Relaxed structures from a DFT study of P on N's site in Si3N4 (P63/m)

They can include metastable forms and reference structures, such as a clean host or a free molecule. Learned potentials proposed many of the starting structures, and made any amorphous part.

A periodic cell (N95PSi72, charge +2), relaxed in HSE06:
168
Lattice="0 -13.1593 0 11.3963 -6.5797 0 -3.7988 6.5797 11.6104" pbc="T T T"
N 8.614 -15.325 0.714
Si 5.386 -14.687 0.719
Si 10.021 -14.324 0.695
N 5.177 -12.968 0.715
N 1.366 -11.196 0.714
N 8.983 -11.196 0.731
Si -0.204 -10.478 0.695
N -0.001 -8.773 0.653
N 4.805 -8.763 0.731
Si 1.577 -8.097 0.695
N 1.414 -6.378 0.714
N 9.001 -6.361 0.731
N 5.174 -4.581 0.715
Si 3.58 -3.902 0.719
N 1.042 -2.191 0.715
N 3.798 -2.194 0.729
Si 2.427 -1.151 0.719
Si 7.396 -10.505 0.754
Si 9.196 -8.081 0.754
Si 6.197 -7.734 0.754
N 7.596 -8.773 0.906
N 10.383 -17.519 2.149
N 10.026 -13.393 2.149
Si 9.852 -11.685 2.147
Si 3.947 -9.27 2.147
N 2.381 -8.567 2.149
Si 8.991 -5.364 2.147
Si 7.813 -15.803 2.171
N 6.226 -15.119 2.174
N 2.382 -13.366 2.174
Si 5.118 -12.046 2.167
Si 2.18 -11.651 2.171
N 6.575 -11.079 2.182
N 3.774 -10.976 2.176
N 10.104 -8.505 2.182
N 6.11 -6.735 2.182
Si 1.4 -5.446 2.171
Si 6.002 -4.99 2.167
N 0.02 -4.402 2.176
N 2.786 -4.413 2.174
N 7.6 -4.361 2.176
Si 0.274 -2.704 2.167
N 8.612 -15.305 3.626
Si 5.385 -14.701 3.626
Si 10.028 -14.315 3.619
N 5.145 -12.986 3.62
N 9.017 -11.332 3.619
N 1.349 -11.208 3.626
Si -0.216 -10.476 3.619
N -0.001 -8.773 3.616
N 4.67 -8.723 3.619
Si 1.581 -8.108 3.619
N 1.432 -6.387 3.626
N 9.103 -6.264 3.619
N 5.174 -4.544 3.62
Si 3.569 -3.894 3.626
N 1.074 -2.21 3.62
N 3.798 -2.194 3.634
Si 2.44 -1.145 3.626
Si 7.388 -10.88 3.653
Si 9.525 -7.9 3.653
Si 5.876 -7.539 3.653
P 7.596 -8.773 4.21
Si 5.081 -12.096 5.097
Si 2.17 -11.655 5.082
N 6.575 -11.227 5.11
N 3.769 -10.989 5.079
Si 3.939 -9.285 5.085
N 2.385 -8.568 5.09
N -1.372 -6.809 5.09
N 5.983 -6.661 5.11
Si 1.409 -5.452 5.082
Si 8.982 -5.35 5.085
Si -1.528 -5.105 5.085
Si 5.976 -4.933 5.097
N 0.033 -4.4 5.079
N 2.789 -4.41 5.087
N 7.591 -4.351 5.079
Si 0.336 -2.71 5.097
Si 7.814 -2.633 5.082
N 6.222 -1.958 5.087
N -1.164 -1.852 5.11
N 2.382 -0.212 5.087
N -1.016 2.217 5.09
N 7.596 -8.773 6.041
N 8.611 -15.318 6.539
N 1.361 -11.202 6.539
N 9.002 -11.179 6.514
Si 7.387 -10.624 6.488
Si -0.208 -10.477 6.545
N 4.81 -8.787 6.514
Si 1.578 -8.101 6.545
Si -1.373 -7.742 6.545
Si 6.098 -7.667 6.489
N 1.421 -6.379 6.539
N 8.977 -6.353 6.514
N 3.798 -2.194 6.545
Si -2.093 -1.449 6.488
N 5.134 -12.995 6.562
N -0.001 -8.773 6.557
N 5.172 -4.53 6.562
Si 3.565 -3.892 6.552
N 1.087 -2.215 6.562
Si 5.384 -1.546 6.552
Si 2.443 -1.143 6.552
N 6.579 -10.98 7.947
N 6.194 -6.788 7.947
N -1.379 -1.971 7.947
Si 5.154 -12.019 7.984
N 3.793 -10.968 7.981
Si 3.997 -9.262 7.99
N 2.427 -8.55 7.986
N -1.408 -6.782 7.986
Si 1.385 -5.432 7.99
Si -1.576 -5.066 7.99
Si 6.007 -5.035 7.984
N 0.003 -4.39 7.981
N 2.777 -4.406 8.002
N 7.597 -4.381 7.981
Si 0.233 -2.686 7.984
Si 7.809 -2.664 7.99
N 6.224 -1.972 8.002
N 2.393 -0.203 8.002
Si -2.424 1.168 7.99
Si 2.199 1.516 7.99
N -1.021 2.172 7.986
N 7.596 -8.773 9.299
Si 7.391 -10.492 9.409
N -0.001 -8.773 9.437
N 4.82 -8.758 9.423
Si 1.588 -8.099 9.438
Si -1.38 -7.734 9.438
Si 6.211 -7.736 9.409
N 1.412 -6.374 9.439
N -2.425 -4.606 9.423
N 5.167 -4.621 9.436
N 1.01 -2.165 9.436
Si -2.209 -1.512 9.409
N -2.398 0.203 9.423
N 5.216 0.206 9.436
N 1.37 1.963 9.439
Si -0.212 2.672 9.438
N -2.785 4.411 9.439
Si 3.586 -3.91 9.452
N 3.798 -2.194 9.481
Si 5.39 -1.519 9.452
Si 2.418 -1.152 9.452
Si 5.179 -12 10.877
N 3.8 -10.966 10.881
N 6.578 -10.976 10.857
Si 4.007 -9.252 10.88
N 2.428 -8.548 10.882
N -1.41 -6.782 10.882
N 6.198 -6.79 10.857
Si 1.376 -5.426 10.887
Si -1.591 -5.063 10.88
Si 6.011 -5.066 10.877
N -0.002 -4.385 10.881
N 2.782 -4.396 10.912
N 7.595 -4.389 10.881
Si 0.203 -2.674 10.877
Si 7.808 -2.674 10.888
N -1.383 -1.974 10.857
N 6.213 -1.972 10.913
N 2.399 -0.212 10.912
Si -2.42 1.154 10.88
Si 2.209 1.52 10.888
N -1.021 2.17 10.882

A periodic cell (N95PSi72), relaxed in HSE06:
168
Lattice="0 -13.1593 0 11.3963 -6.5797 0 -3.7988 6.5797 11.6104" pbc="T T T"
N 8.604 -15.282 0.734
Si 5.382 -14.673 0.733
Si 10.02 -14.301 0.731
N 5.203 -12.946 0.728
N 1.359 -11.212 0.725
N 8.981 -11.204 0.727
Si -0.221 -10.497 0.725
Si 7.408 -10.48 0.725
N -0.031 -8.787 0.727
N 7.726 -8.784 0.722
Si 1.57 -8.154 0.727
Si 9.298 -8.097 0.719
P 4.539 -8.05 0.728
Si 6.569 -7.55 0.726
N 1.418 -6.418 0.728
N 8.987 -6.379 0.724
N 5.2 -4.614 0.728
Si 3.602 -3.928 0.728
N 1.042 -2.198 0.718
N 3.803 -2.206 0.729
Si 2.428 -1.163 0.722
N 10.377 -17.575 2.178
Si 7.811 -15.791 2.18
N 6.218 -15.118 2.18
N 2.39 -13.373 2.171
N 9.999 -13.362 2.188
Si 5.18 -11.999 2.179
Si 2.189 -11.651 2.18
Si 9.817 -11.643 2.18
N 3.788 -10.982 2.205
N 6.57 -10.955 2.167
N 2.283 -8.673 2.244
N 10.081 -8.535 2.184
N 6.416 -6.699 2.249
Si 1.391 -5.459 2.177
Si 8.969 -5.419 2.186
Si 6.046 -5.013 2.196
N 0.017 -4.405 2.173
N 2.789 -4.428 2.178
N 7.625 -4.337 2.174
Si 0.249 -2.695 2.173
Si 3.915 -9.272 2.327
N 8.593 -15.303 3.636
Si 5.388 -14.674 3.633
Si 9.997 -14.302 3.643
N 5.212 -12.949 3.628
N 1.355 -11.208 3.635
N 8.971 -11.187 3.623
Si -0.227 -10.497 3.637
Si 7.388 -10.48 3.626
N 7.61 -8.771 3.62
Si 9.203 -8.093 3.618
Si 6.24 -7.718 3.642
N 1.405 -6.392 3.639
N 9.032 -6.371 3.632
N 5.175 -4.606 3.634
Si 3.587 -3.911 3.629
N 1.043 -2.191 3.622
N 3.802 -2.196 3.628
Si 2.428 -1.154 3.624
N -0.053 -8.783 3.677
N 4.805 -8.721 3.707
Si 1.529 -8.121 3.671
Si 5.172 -12 5.079
Si 2.203 -11.638 5.081
N 3.793 -10.955 5.093
N 6.576 -10.983 5.072
Si 3.997 -9.237 5.138
N 2.4 -8.561 5.11
N -1.414 -6.773 5.089
N 6.194 -6.778 5.099
Si 1.378 -5.432 5.083
Si 8.975 -5.428 5.083
Si -1.594 -5.053 5.08
Si 6.008 -5.058 5.087
N 0 -4.388 5.074
N 2.781 -4.414 5.081
N 7.597 -4.384 5.076
Si 0.215 -2.676 5.058
Si 7.802 -2.67 5.081
N -1.37 -1.973 5.066
N 6.219 -1.97 5.082
N 2.401 -0.2 5.069
N -1.026 2.171 5.092
N 8.614 -15.33 6.527
N 5.201 -12.955 6.525
N 1.367 -11.191 6.533
N 8.964 -11.184 6.527
Si -0.217 -10.488 6.538
Si 7.379 -10.483 6.525
N 7.587 -8.77 6.513
Si 9.177 -8.102 6.509
Si -1.384 -7.729 6.534
Si 6.213 -7.725 6.544
N 1.402 -6.373 6.54
N 9 -6.379 6.529
N 5.171 -4.603 6.535
Si 3.585 -3.907 6.532
N 1.018 -2.164 6.496
N 3.796 -2.194 6.53
Si 5.386 -1.519 6.531
Si 2.422 -1.149 6.517
N -0.011 -8.772 6.552
N 4.809 -8.741 6.573
Si 1.576 -8.098 6.555
Si 0.201 -2.657 7.928
Si 5.175 -12.008 7.976
N 3.797 -10.964 7.994
N 6.57 -10.988 7.969
Si 3.999 -9.249 8.01
N 2.415 -8.551 7.999
N -1.406 -6.78 7.983
N 6.186 -6.771 7.988
Si 1.374 -5.418 7.986
Si -1.597 -5.056 7.978
Si 6.007 -5.052 7.985
N -0.005 -4.376 7.973
N 2.78 -4.403 7.986
N 7.599 -4.388 7.981
Si 7.815 -2.676 7.976
N -1.397 -1.982 7.955
N 6.231 -1.97 7.977
N 2.401 -0.201 7.963
Si -2.421 1.145 7.983
Si 2.208 1.519 7.979
N -1.019 2.164 7.989
Si 7.37 -10.497 9.425
N 0.001 -8.775 9.444
N 7.545 -8.783 9.388
N 4.794 -8.722 9.447
Si 1.585 -8.094 9.445
Si -1.374 -7.734 9.429
Si 6.198 -7.722 9.432
N 1.413 -6.368 9.438
N -2.445 -4.628 9.425
N 5.174 -4.606 9.441
Si 3.591 -3.901 9.434
N 3.814 -2.192 9.433
N 1.008 -2.141 9.359
Si -2.269 -1.542 9.393
Si 5.407 -1.514 9.429
Si 2.444 -1.14 9.42
N -2.394 0.186 9.427
N 5.234 0.208 9.425
N 1.374 1.971 9.433
Si -0.213 2.668 9.438
N -2.758 4.388 9.419
Si 0.117 -2.692 10.739
N -1.515 -2.093 10.821
N 2.618 -0.12 10.814
Si 5.169 -11.999 10.873
N 6.578 -10.995 10.883
N 3.826 -10.917 10.894
Si 4.012 -9.212 10.901
N 2.418 -8.539 10.896
N -1.411 -6.793 10.883
N 6.201 -6.781 10.886
Si 1.381 -5.419 10.887
Si -1.61 -5.072 10.88
Si 6.019 -5.063 10.885
N -0.011 -4.402 10.86
N 2.772 -4.376 10.893
N 7.615 -4.405 10.885
N 6.283 -1.955 10.865
Si -2.407 1.12 10.888
Si 2.247 1.566 10.87
N -1.01 2.152 10.89
Si -3.549 3.884 10.871

A periodic cell (N95PSi72, charge +2), relaxed in DD-r2SCAN (24.8% exact exchange):
168
Lattice="0 -13.1054 0 11.3496 -6.5527 0 -3.7832 6.5527 11.5686" pbc="T T T"
N 8.577 -15.263 0.712
Si 5.363 -14.624 0.716
Si 9.979 -14.267 0.693
N 5.156 -12.911 0.713
N 1.362 -11.151 0.712
N 8.949 -11.151 0.729
Si -0.201 -10.435 0.693
N -0.001 -8.737 0.652
N 4.784 -8.728 0.729
Si 1.57 -8.062 0.693
N 1.409 -6.35 0.712
N 8.964 -6.332 0.729
N 5.156 -4.563 0.713
Si 3.569 -3.886 0.716
N 1.036 -2.184 0.713
N 3.783 -2.184 0.726
Si 2.415 -1.148 0.716
Si 7.369 -10.462 0.751
Si 9.158 -8.045 0.751
Si 6.17 -7.704 0.751
N 7.566 -8.737 0.901
N 10.342 -17.446 2.141
N 9.986 -13.34 2.141
Si 9.813 -11.639 2.139
Si 3.929 -9.232 2.139
N 2.37 -8.531 2.141
Si 8.956 -5.34 2.139
Si 7.778 -15.737 2.163
N 6.199 -15.055 2.166
N 2.371 -13.314 2.166
Si 5.099 -11.994 2.159
Si 2.172 -11.606 2.163
N 6.55 -11.033 2.175
N 3.758 -10.932 2.168
N 10.062 -8.468 2.175
N 6.085 -6.71 2.175
Si 1.398 -5.421 2.163
Si 5.979 -4.972 2.159
N 0.021 -4.384 2.168
N 2.778 -4.394 2.166
N 7.569 -4.342 2.168
Si 0.27 -2.692 2.159
N 8.575 -15.242 3.613
Si 5.361 -14.637 3.613
Si 9.986 -14.258 3.606
N 5.123 -12.93 3.607
N 8.982 -11.287 3.606
N 1.346 -11.163 3.613
Si 7.361 -10.838 3.639
Si -0.212 -10.433 3.606
N -0.001 -8.737 3.604
N 4.649 -8.689 3.606
Si 1.574 -8.073 3.606
Si 9.487 -7.864 3.639
Si 5.849 -7.51 3.639
N 1.427 -6.358 3.613
N 9.065 -6.235 3.606
N 5.156 -4.525 3.607
Si 3.558 -3.878 3.613
N 1.068 -2.203 3.607
N 3.783 -2.184 3.621
Si 2.428 -1.143 3.613
P 7.566 -8.737 4.194
Si 5.063 -12.044 5.078
Si 2.162 -11.611 5.063
N 6.551 -11.18 5.091
N 3.754 -10.944 5.061
Si 3.921 -9.248 5.067
N 2.374 -8.532 5.071
N -1.366 -6.783 5.072
N 5.957 -6.637 5.091
Si 1.407 -5.427 5.063
Si 8.946 -5.325 5.067
Si -1.519 -5.085 5.067
Si 5.953 -4.916 5.078
N 0.034 -4.382 5.061
N 2.782 -4.392 5.069
N 7.56 -4.332 5.061
Si 0.332 -2.698 5.078
Si 7.779 -2.62 5.063
N 6.194 -1.947 5.069
N -1.161 -1.841 5.091
N 2.371 -0.214 5.069
N -1.01 2.209 5.071
N 7.566 -8.737 6.021
N 8.574 -15.256 6.515
N 5.114 -12.938 6.538
N 1.358 -11.157 6.515
N 8.968 -11.134 6.49
Si 7.36 -10.581 6.466
Si -0.205 -10.434 6.522
N 4.789 -8.753 6.49
N -0.001 -8.737 6.533
Si 1.571 -8.065 6.522
Si -1.368 -7.712 6.522
Si 6.071 -7.637 6.466
N 1.416 -6.351 6.515
N 8.94 -6.324 6.49
N 5.154 -4.513 6.538
Si 3.555 -3.876 6.529
N 1.08 -2.207 6.538
N 3.782 -2.184 6.521
Si 5.362 -1.535 6.529
Si -2.084 -1.44 6.466
Si 2.431 -1.141 6.529
N 6.554 -10.934 7.918
N 6.169 -6.762 7.918
N -1.375 -1.962 7.918
Si 5.135 -11.968 7.955
N 3.777 -10.923 7.953
Si 3.978 -9.224 7.961
N 2.415 -8.513 7.957
N -1.402 -6.757 7.957
Si 1.382 -5.408 7.961
Si -1.568 -5.048 7.961
Si 5.984 -5.016 7.955
N 0.004 -4.372 7.953
N 2.768 -4.386 7.973
N 7.566 -4.363 7.953
Si 0.229 -2.674 7.955
Si 7.775 -2.652 7.962
N 6.196 -1.962 7.973
N 2.383 -0.205 7.973
Si -2.412 1.166 7.961
Si 2.191 1.507 7.961
N -1.015 2.164 7.957
N 7.566 -8.737 9.268
Si 7.364 -10.449 9.376
N -0.001 -8.737 9.403
N 4.798 -8.723 9.389
Si 1.581 -8.063 9.404
Si -1.375 -7.704 9.404
Si 6.184 -7.706 9.376
N 1.407 -6.346 9.405
N -2.413 -4.588 9.389
N 5.148 -4.603 9.402
Si 3.574 -3.894 9.418
N 1.005 -2.158 9.402
N 3.783 -2.184 9.446
Si -2.2 -1.503 9.376
Si 5.367 -1.51 9.418
Si 2.406 -1.149 9.418
N -2.388 0.205 9.389
N 5.194 0.208 9.402
N 1.367 1.954 9.405
Si -0.208 2.661 9.404
N -2.775 4.392 9.405
Si 5.16 -11.948 10.838
N 3.785 -10.921 10.842
N 6.554 -10.929 10.818
Si 3.989 -9.213 10.841
N 2.416 -8.512 10.843
N -1.404 -6.756 10.843
N 6.173 -6.764 10.818
Si 1.372 -5.401 10.848
Si -1.583 -5.044 10.841
Si 5.988 -5.047 10.838
N -0.002 -4.367 10.842
N 7.565 -4.371 10.842
Si 0.2 -2.662 10.838
Si 7.774 -2.663 10.848
N -1.379 -1.965 10.818
Si -2.407 1.152 10.841
Si 2.202 1.512 10.848
N -1.014 2.163 10.843
N 2.773 -4.376 10.873
N 6.186 -1.963 10.873
N 2.389 -0.214 10.873

A periodic cell (N95PSi72), relaxed in DD-r2SCAN (24.8% exact exchange):
168
Lattice="0 -13.1054 0 11.3496 -6.5527 0 -3.7832 6.5527 11.5686" pbc="T T T"
N 8.565 -15.223 0.731
Si 5.359 -14.611 0.729
Si 9.975 -14.246 0.728
N 5.18 -12.891 0.725
N 1.355 -11.168 0.721
N 8.946 -11.159 0.724
Si -0.218 -10.456 0.722
Si 7.38 -10.437 0.722
N -0.034 -8.753 0.724
N 7.695 -8.748 0.719
Si 1.558 -8.12 0.724
Si 9.26 -8.061 0.716
P 4.522 -8.026 0.724
Si 6.54 -7.523 0.723
N 1.411 -6.391 0.724
N 8.956 -6.351 0.721
N 5.182 -4.597 0.725
Si 3.591 -3.914 0.725
N 1.036 -2.192 0.714
N 3.788 -2.199 0.726
Si 2.417 -1.162 0.719
N 10.337 -17.501 2.17
Si 7.776 -15.728 2.171
N 6.19 -15.056 2.172
N 2.38 -13.322 2.162
N 9.957 -13.31 2.179
Si 5.16 -11.948 2.17
Si 2.181 -11.608 2.171
Si 9.778 -11.599 2.171
N 3.772 -10.938 2.197
N 6.546 -10.91 2.159
N 2.269 -8.637 2.234
N 10.038 -8.5 2.176
N 6.391 -6.675 2.239
Si 1.388 -5.436 2.168
Si 8.936 -5.395 2.177
Si 6.024 -4.997 2.188
N 0.018 -4.388 2.164
N 2.781 -4.411 2.169
N 7.595 -4.321 2.166
Si 0.246 -2.685 2.165
Si 3.893 -9.235 2.32
N 8.556 -15.243 3.622
Si 5.365 -14.612 3.619
Si 9.953 -14.247 3.629
N 5.19 -12.894 3.614
N 1.351 -11.164 3.621
N 8.937 -11.144 3.609
Si -0.223 -10.455 3.624
Si 7.361 -10.439 3.612
N 7.579 -8.737 3.607
Si 9.165 -8.059 3.604
Si 6.213 -7.69 3.629
N 1.399 -6.365 3.626
N 8.995 -6.343 3.618
N 5.157 -4.59 3.62
Si 3.576 -3.897 3.615
N 1.037 -2.185 3.608
N 3.787 -2.188 3.614
Si 2.417 -1.153 3.61
N -0.053 -8.747 3.664
N 4.783 -8.686 3.693
Si 1.521 -8.086 3.657
Si 0.211 -2.665 5.039
N -1.366 -1.965 5.047
Si 5.153 -11.95 5.06
Si 2.195 -11.594 5.063
N 3.778 -10.911 5.074
N 6.551 -10.937 5.053
Si 3.978 -9.199 5.119
N 2.388 -8.526 5.091
N 6.169 -6.753 5.08
N -1.408 -6.749 5.07
Si 1.374 -5.409 5.064
Si 8.94 -5.405 5.064
Si -1.586 -5.036 5.061
Si 5.985 -5.041 5.068
N 0 -4.371 5.055
N 2.772 -4.396 5.062
N 7.567 -4.368 5.057
Si 7.768 -2.659 5.062
N 6.191 -1.962 5.063
N 2.392 -0.203 5.05
N -1.02 2.162 5.073
N 8.577 -15.27 6.503
N 5.18 -12.9 6.501
N 1.364 -11.148 6.508
N 8.93 -11.141 6.503
Si -0.214 -10.446 6.514
Si 7.352 -10.442 6.5
N -0.011 -8.738 6.528
N 4.787 -8.707 6.548
N 7.556 -8.735 6.489
Si 1.568 -8.064 6.531
Si 9.139 -8.067 6.484
Si -1.38 -7.7 6.51
Si 6.186 -7.697 6.52
N 8.963 -6.351 6.505
N 1.396 -6.346 6.516
N 5.152 -4.586 6.511
Si 3.573 -3.892 6.508
N 1.012 -2.158 6.472
N 3.781 -2.186 6.505
Si 5.364 -1.512 6.507
Si 2.411 -1.147 6.493
Si 5.156 -11.957 7.947
N 6.545 -10.942 7.94
Si -1.589 -5.039 7.948
N -0.005 -4.359 7.943
Si 7.78 -2.666 7.946
Si 0.197 -2.647 7.899
N -1.393 -1.974 7.926
N 6.204 -1.961 7.947
N 2.392 -0.203 7.933
Si 2.2 1.509 7.95
N 3.781 -10.92 7.965
Si 3.98 -9.211 7.98
N 2.402 -8.516 7.97
N -1.4 -6.755 7.954
N 6.161 -6.747 7.958
Si 1.37 -5.395 7.956
Si 5.983 -5.035 7.955
N 2.77 -4.385 7.956
N 7.568 -4.371 7.951
Si -2.409 1.142 7.953
N -1.012 2.156 7.96
N 1.001 -2.134 9.325
Si 7.343 -10.455 9.39
N 0.001 -8.741 9.409
N 4.772 -8.689 9.412
N 7.513 -8.748 9.353
Si 1.578 -8.059 9.411
Si -1.37 -7.706 9.394
Si 6.171 -7.693 9.397
N 1.406 -6.34 9.403
N -2.432 -4.611 9.391
N 5.156 -4.589 9.406
Si 3.579 -3.886 9.4
N 3.798 -2.184 9.397
Si -2.262 -1.534 9.359
Si 5.385 -1.506 9.394
Si 2.432 -1.138 9.385
N -2.385 0.187 9.392
N 5.213 0.209 9.39
N 1.372 1.96 9.398
Si -0.209 2.655 9.404
N -2.748 4.368 9.384
Si 0.11 -2.682 10.697
Si 5.152 -11.948 10.833
N 6.554 -10.949 10.842
N -1.405 -6.769 10.844
N 6.175 -6.757 10.846
Si 1.377 -5.395 10.847
Si -1.603 -5.055 10.84
Si 5.995 -5.046 10.845
N -0.012 -4.385 10.82
N 7.584 -4.388 10.845
N -1.513 -2.084 10.782
N 6.255 -1.947 10.825
N 2.608 -0.124 10.774
Si -2.396 1.116 10.849
Si 2.24 1.555 10.83
Si -3.537 3.867 10.831
N 3.811 -10.874 10.854
Si 3.992 -9.175 10.861
N 2.406 -8.503 10.856
N 2.763 -4.357 10.853
N -1.003 2.142 10.85

A periodic cell (N95PSi72, charge +2), relaxed in r2SCAN:
168
Lattice="0 -13.173 0 11.4081 -6.5865 0 -3.8027 6.5865 11.6245" pbc="T T T"
N 8.621 -15.341 0.715
Si 5.391 -14.699 0.72
Si 10.03 -14.341 0.696
N 5.183 -12.978 0.716
N 1.368 -11.209 0.715
N 8.995 -11.208 0.732
Si -0.202 -10.489 0.696
N -0.001 -8.782 0.654
N 4.809 -8.773 0.732
Si 1.578 -8.103 0.696
N 1.416 -6.383 0.715
N 9.011 -6.365 0.732
N 5.182 -4.586 0.716
Si 3.588 -3.907 0.72
N 1.042 -2.195 0.716
N 3.802 -2.196 0.73
Si 2.428 -1.154 0.72
Si 7.407 -10.517 0.755
Si 9.206 -8.086 0.755
Si 6.201 -7.743 0.755
N 7.605 -8.782 0.907
Si 9.864 -11.699 2.149
Si 3.949 -9.28 2.149
Si 9.002 -5.367 2.149
N 10.395 -17.536 2.151
Si 7.818 -15.817 2.174
N 6.232 -15.132 2.177
N 2.382 -13.383 2.177
N 10.036 -13.408 2.152
Si 5.124 -12.056 2.17
Si 2.182 -11.666 2.174
N 6.584 -11.092 2.184
N 3.777 -10.988 2.178
N 2.383 -8.575 2.151
N 10.115 -8.511 2.185
N 6.115 -6.743 2.184
Si 1.405 -5.45 2.174
Si 6.01 -4.997 2.17
N 0.021 -4.407 2.178
N 2.792 -4.418 2.177
N 7.608 -4.364 2.178
Si 0.272 -2.707 2.17
N 8.619 -15.32 3.631
Si 5.389 -14.712 3.63
Si 10.038 -14.332 3.623
N 5.149 -12.997 3.624
N 9.029 -11.344 3.624
N 1.352 -11.221 3.63
Si -0.214 -10.487 3.623
N -0.001 -8.782 3.62
N 4.674 -8.735 3.624
Si 1.582 -8.114 3.623
N 1.435 -6.391 3.63
N 9.111 -6.268 3.624
N 5.183 -4.548 3.624
Si 3.577 -3.898 3.63
N 1.075 -2.215 3.624
N 3.802 -2.196 3.639
Si 2.44 -1.149 3.63
Si 7.399 -10.891 3.657
Si 9.534 -7.905 3.657
Si 5.881 -7.55 3.657
P 7.605 -8.782 4.204
Si 5.089 -12.106 5.103
Si 2.173 -11.671 5.088
N 6.586 -11.241 5.116
N 3.773 -11.001 5.085
Si 3.942 -9.295 5.091
N 2.387 -8.576 5.096
N -1.373 -6.817 5.096
N 5.984 -6.67 5.116
Si 1.415 -5.456 5.088
Si 8.992 -5.353 5.091
Si -1.527 -5.111 5.091
Si 5.984 -4.941 5.103
N 0.034 -4.404 5.085
N 2.797 -4.416 5.093
N 7.599 -4.354 5.085
Si 0.333 -2.712 5.103
Si 7.819 -2.633 5.088
N 6.227 -1.956 5.093
N -1.164 -1.848 5.116
N 2.382 -0.215 5.093
N -1.016 2.22 5.096
N 7.605 -8.782 6.053
N 8.619 -15.334 6.547
N 1.364 -11.215 6.547
N 9.015 -11.192 6.522
Si 7.398 -10.638 6.497
N 4.812 -8.797 6.522
Si 6.101 -7.675 6.497
N 1.424 -6.384 6.547
N 8.987 -6.356 6.522
Si -2.093 -1.446 6.497
N 5.139 -13.005 6.57
Si -0.206 -10.488 6.553
N -0.001 -8.782 6.564
Si 1.58 -8.107 6.553
Si -1.375 -7.751 6.553
N 5.181 -4.535 6.57
Si 3.574 -3.896 6.56
N 1.086 -2.219 6.57
N 3.802 -2.196 6.553
Si 5.389 -1.543 6.56
Si 2.443 -1.147 6.56
Si 5.16 -12.03 7.993
N 3.796 -10.98 7.991
N 6.588 -10.993 7.957
Si 3.998 -9.272 8
N 2.428 -8.557 7.996
N -1.409 -6.791 7.996
N 6.198 -6.796 7.957
Si 1.389 -5.436 8
Si -1.576 -5.074 8
Si 6.014 -5.041 7.993
N 0.005 -4.395 7.991
N 2.783 -4.41 8.012
N 7.606 -4.384 7.991
Si 0.231 -2.688 7.993
Si 7.815 -2.665 8
N -1.38 -1.971 7.957
N 6.229 -1.971 8.012
N 2.394 -0.206 8.012
Si -2.424 1.173 8
Si 2.202 1.514 8
N -1.02 2.176 7.996
N 7.605 -8.782 9.311
Si 7.402 -10.503 9.42
N -0.001 -8.782 9.449
N 4.823 -8.767 9.435
Si 1.59 -8.104 9.45
Si -1.383 -7.744 9.45
Si 6.216 -7.746 9.42
N -2.425 -4.612 9.435
N 5.175 -4.626 9.447
N 1.011 -2.169 9.447
Si -2.211 -1.511 9.42
N -2.4 0.206 9.435
N 5.221 0.208 9.447
Si -0.209 2.675 9.45
N 1.415 -6.379 9.451
Si 3.593 -3.914 9.463
N 3.802 -2.196 9.493
Si 5.395 -1.518 9.463
Si 2.419 -1.155 9.463
N 1.373 1.964 9.451
N -2.79 4.415 9.451
Si 5.186 -12.01 10.89
N 3.804 -10.977 10.894
N 6.588 -10.987 10.87
Si 4.009 -9.26 10.893
N 2.43 -8.555 10.896
N -1.412 -6.791 10.896
N 6.204 -6.799 10.87
Si 1.379 -5.429 10.901
Si -1.591 -5.071 10.893
Si 6.019 -5.074 10.89
N -0.002 -4.389 10.894
N 2.787 -4.4 10.926
N 7.604 -4.393 10.895
Si 0.201 -2.676 10.89
Si 7.814 -2.677 10.901
N -1.386 -1.974 10.87
N 6.218 -1.972 10.926
N 2.401 -0.214 10.926
Si -2.419 1.158 10.893
Si 2.213 1.52 10.901
N -1.019 2.173 10.896
